Relaxed structures from a DFT study of these cases:
- the etch reaction Cu(s) + HCl(g) + NH3(g) → CuCl(NH3)(g) + 0.5 H2(g) of bulk Cu (Fm-3m)
- the added Cu atom (originally bonded to 3 Cu) carrying 1 Cl and 1 NH3 on Cu(111) with an adatom
- the added Cu atom (originally bonded to 3 Cu) carrying 1 Cl on Cu(111) with an adatom
- the reaction Cu* + HCl(g) + NH3(g) → CuCl(NH3)(g) + 0.5 H2(g) at the added Cu atom (originally bonded to 3 Cu) on Cu(111) with an adatom
- the reaction CuCl(NH3)* → CuCl(NH3)(g) at the added Cu atom (originally bonded to 3 Cu) on Cu(111) with an adatom
- the reaction CuCl* + NH3(g) → CuCl(NH3)* at the added Cu atom (originally bonded to 3 Cu) on Cu(111) with an adatom

They can include metastable forms and reference structures, such as a clean host or a free molecule. Learned potentials proposed many of the starting structures, and made any amorphous part.

A slab (1 Cl, 76 Cu, 3 H and 1 N atoms), relaxed in r2SCAN+rVV10 with the first 25 atoms held:
81
Lattice="12.5875 0 0 6.2938 10.9011 0 0 0 25" pbc="T T F"
Cu 1.259 0.727 6
Cu 3.776 0.727 6
Cu 6.294 0.727 6
Cu 8.811 0.727 6
Cu 11.329 0.727 6
Cu 2.518 2.907 6
Cu 5.035 2.907 6
Cu 7.553 2.907 6
Cu 10.07 2.907 6
Cu 12.588 2.907 6
Cu 3.776 5.087 6
Cu 6.294 5.087 6
Cu 8.811 5.087 6
Cu 11.329 5.087 6
Cu 13.846 5.087 6
Cu 5.035 7.267 6
Cu 7.553 7.267 6
Cu 10.07 7.267 6
Cu 12.588 7.267 6
Cu 15.105 7.267 6
Cu 6.294 9.448 6
Cu 8.811 9.448 6
Cu 11.329 9.448 6
Cu 13.846 9.448 6
Cu 16.364 9.448 6
Cu 2.514 1.453 8.03
Cu 5.033 1.453 8.031
Cu 7.553 1.456 8.035
Cu 10.07 1.455 8.036
Cu 12.588 1.452 8.029
Cu 3.773 3.636 8.029
Cu 6.289 3.631 8.022
Cu 8.818 3.631 8.017
Cu 11.325 3.637 8.037
Cu 13.845 3.634 8.031
Cu 7.544 5.821 8.032
Cu 10.075 5.81 8.021
Cu 12.586 5.812 8.036
Cu 15.107 5.813 8.03
Cu 8.806 8.003 8.034
Cu 11.328 7.989 8.037
Cu 13.847 7.993 8.033
Cu 16.365 7.992 8.033
Cu 10.071 10.181 8.029
Cu 12.587 10.173 8.034
Cu 15.105 10.174 8.032
Cu 17.623 10.175 8.034
Cu 5.053 5.824 8.069
Cu 6.301 7.987 8.07
Cu 7.549 10.162 8.058
Cu 7.54 4.319 10.023
Cu 8.858 6.561 10.001
Cu 2.521 0.011 10.072
Cu 5.039 0.005 10.069
Cu 7.552 0.002 10.07
Cu 10.063 0.007 10.072
Cu 12.578 0.011 10.07
Cu 3.77 2.179 10.065
Cu 6.287 2.17 10.065
Cu 8.812 2.181 10.078
Cu 11.33 2.18 10.064
Cu 13.843 2.182 10.065
Cu 5.022 4.342 10.067
Cu 10.072 4.351 10.1
Cu 12.589 4.358 10.069
Cu 15.1 4.359 10.065
Cu 11.331 6.534 10.089
Cu 13.842 6.538 10.066
Cu 16.347 6.54 10.069
Cu 7.555 8.749 10.129
Cu 10.095 8.745 10.051
Cu 12.59 8.721 10.07
Cu 15.096 8.723 10.068
Cu 17.593 8.738 10.058
Cu 6.281 6.521 10.159
Cu 8.694 5.234 11.936
Cl 7.341 7.191 12.234
H 8.283 3.285 13.437
N 8.826 4.129 13.595
H 9.784 3.834 13.757
H 8.483 4.566 14.445

A slab (1 Cl, 76 Cu, 3 H and 1 N atoms), relaxed in r2SCAN+rVV10 with the first 25 atoms held:
81
Lattice="12.5875 0 0 6.2938 10.9011 0 0 0 25" pbc="T T F"
Cu 1.259 0.727 6
Cu 3.776 0.727 6
Cu 6.294 0.727 6
Cu 8.811 0.727 6
Cu 11.329 0.727 6
Cu 2.518 2.907 6
Cu 5.035 2.907 6
Cu 7.553 2.907 6
Cu 10.07 2.907 6
Cu 12.588 2.907 6
Cu 3.776 5.087 6
Cu 6.294 5.087 6
Cu 8.811 5.087 6
Cu 11.329 5.087 6
Cu 13.846 5.087 6
Cu 5.035 7.267 6
Cu 7.553 7.267 6
Cu 10.07 7.267 6
Cu 12.588 7.267 6
Cu 15.105 7.267 6
Cu 6.294 9.448 6
Cu 8.811 9.448 6
Cu 11.329 9.448 6
Cu 13.846 9.448 6
Cu 16.364 9.448 6
Cu 2.521 1.453 8.03
Cu 5.034 1.452 8.029
Cu 7.553 1.455 8.036
Cu 10.069 1.456 8.036
Cu 12.589 1.454 8.032
Cu 3.777 3.635 8.031
Cu 6.297 3.636 8.035
Cu 8.805 3.632 8.018
Cu 11.332 3.632 8.025
Cu 13.848 3.637 8.028
Cu 5.037 5.813 8.037
Cu 7.548 5.81 8.02
Cu 10.08 5.82 8.032
Cu 15.104 5.813 8.03
Cu 6.295 7.988 8.037
Cu 8.817 8.004 8.032
Cu 13.846 7.992 8.034
Cu 16.364 7.993 8.033
Cu 7.552 10.181 8.03
Cu 12.587 10.175 8.034
Cu 15.105 10.174 8.032
Cu 17.623 10.173 8.034
Cu 12.57 5.824 8.071
Cu 11.322 7.987 8.069
Cu 10.073 10.164 8.055
Cu 10.077 4.323 10.03
Cu 8.769 6.562 9.999
Cu 2.515 0.01 10.072
Cu 5.044 0.011 10.071
Cu 7.56 0.007 10.073
Cu 10.072 0.001 10.069
Cu 12.584 0.005 10.07
Cu 1.264 2.179 10.065
Cu 3.779 2.181 10.065
Cu 6.291 2.178 10.063
Cu 8.81 2.181 10.079
Cu 11.334 2.171 10.068
Cu 7.545 4.348 10.094
Cu 12.6 4.342 10.066
Cu 2.522 4.359 10.065
Cu 5.033 4.357 10.069
Cu 3.782 6.537 10.067
Cu 6.294 6.533 10.092
Cu 13.865 6.54 10.069
Cu 5.034 8.72 10.071
Cu 7.531 8.743 10.053
Cu 10.069 8.75 10.119
Cu 12.617 8.739 10.058
Cu 15.115 8.723 10.069
Cu 11.342 6.524 10.164
Cu 8.887 5.233 11.937
Cl 10.315 7.12 12.256
H 8.166 3.342 13.431
N 8.556 4.253 13.648
H 9.41 4.105 14.178
H 7.897 4.73 14.256

A slab (1 Cl, 76 Cu, 3 H and 1 N atoms), relaxed in r2SCAN+rVV10 with the first 25 atoms held:
81
Lattice="12.5875 0 0 6.2938 10.9011 0 0 0 25" pbc="T T F"
Cu 1.259 0.727 6
Cu 3.776 0.727 6
Cu 6.294 0.727 6
Cu 8.811 0.727 6
Cu 11.329 0.727 6
Cu 2.518 2.907 6
Cu 5.035 2.907 6
Cu 7.553 2.907 6
Cu 10.07 2.907 6
Cu 12.588 2.907 6
Cu 3.776 5.087 6
Cu 6.294 5.087 6
Cu 8.811 5.087 6
Cu 11.329 5.087 6
Cu 13.846 5.087 6
Cu 5.035 7.267 6
Cu 7.553 7.267 6
Cu 10.07 7.267 6
Cu 12.588 7.267 6
Cu 15.105 7.267 6
Cu 6.294 9.448 6
Cu 8.811 9.448 6
Cu 11.329 9.448 6
Cu 13.846 9.448 6
Cu 16.364 9.448 6
Cu 2.52 1.454 8.031
Cu 5.036 1.453 8.03
Cu 7.553 1.455 8.036
Cu 10.068 1.456 8.037
Cu 12.59 1.452 8.031
Cu 3.777 3.634 8.03
Cu 6.296 3.635 8.031
Cu 8.805 3.633 8.019
Cu 11.335 3.632 8.025
Cu 13.85 3.635 8.031
Cu 5.037 5.814 8.036
Cu 7.549 5.81 8.02
Cu 10.082 5.822 8.04
Cu 15.103 5.814 8.034
Cu 6.294 7.992 8.036
Cu 8.812 7.999 8.026
Cu 13.844 7.993 8.037
Cu 16.363 7.993 8.034
Cu 7.553 10.177 8.031
Cu 10.074 10.176 8.031
Cu 12.587 10.172 8.034
Cu 15.104 10.175 8.034
Cu 17.622 10.174 8.034
Cu 12.57 5.821 8.075
Cu 11.327 7.973 8.077
Cu 10.08 4.319 10.012
Cu 8.78 6.567 10.019
Cu 2.517 0.007 10.069
Cu 5.037 0.006 10.067
Cu 7.554 0.006 10.071
Cu 10.069 0.001 10.07
Cu 1.266 2.175 10.069
Cu 3.779 2.181 10.066
Cu 6.29 2.179 10.066
Cu 8.808 2.185 10.087
Cu 11.336 2.164 10.064
Cu 12.61 4.336 10.062
Cu 2.525 4.36 10.068
Cu 5.032 4.358 10.067
Cu 7.54 4.355 10.082
Cu 3.783 6.54 10.073
Cu 6.295 6.537 10.085
Cu 13.865 6.545 10.069
Cu 5.035 8.721 10.07
Cu 7.542 8.734 10.063
Cu 10.059 8.749 10.063
Cu 12.599 8.734 10.07
Cu 15.11 8.725 10.068
Cu 6.293 10.9 10.068
Cu 11.323 6.538 10.215
Cu 8.926 5.13 11.95
Cl 10.885 6.152 12.483
H 7.549 3.529 13.343
N 7.769 4.512 13.477
H 6.884 5.01 13.46
H 8.172 4.62 14.403

A molecule (1 Cl, 1 Cu, 3 H and 1 N atoms), relaxed in r2SCAN+rVV10:
6
pbc="F F F"
Cu 0.011 0.966 0.546
Cl 0.031 2.744 1.552
N -0.008 -0.682 -0.386
H 0.561 -1.383 0.08
H 0.352 -0.583 -1.331
H -0.947 -1.061 -0.461
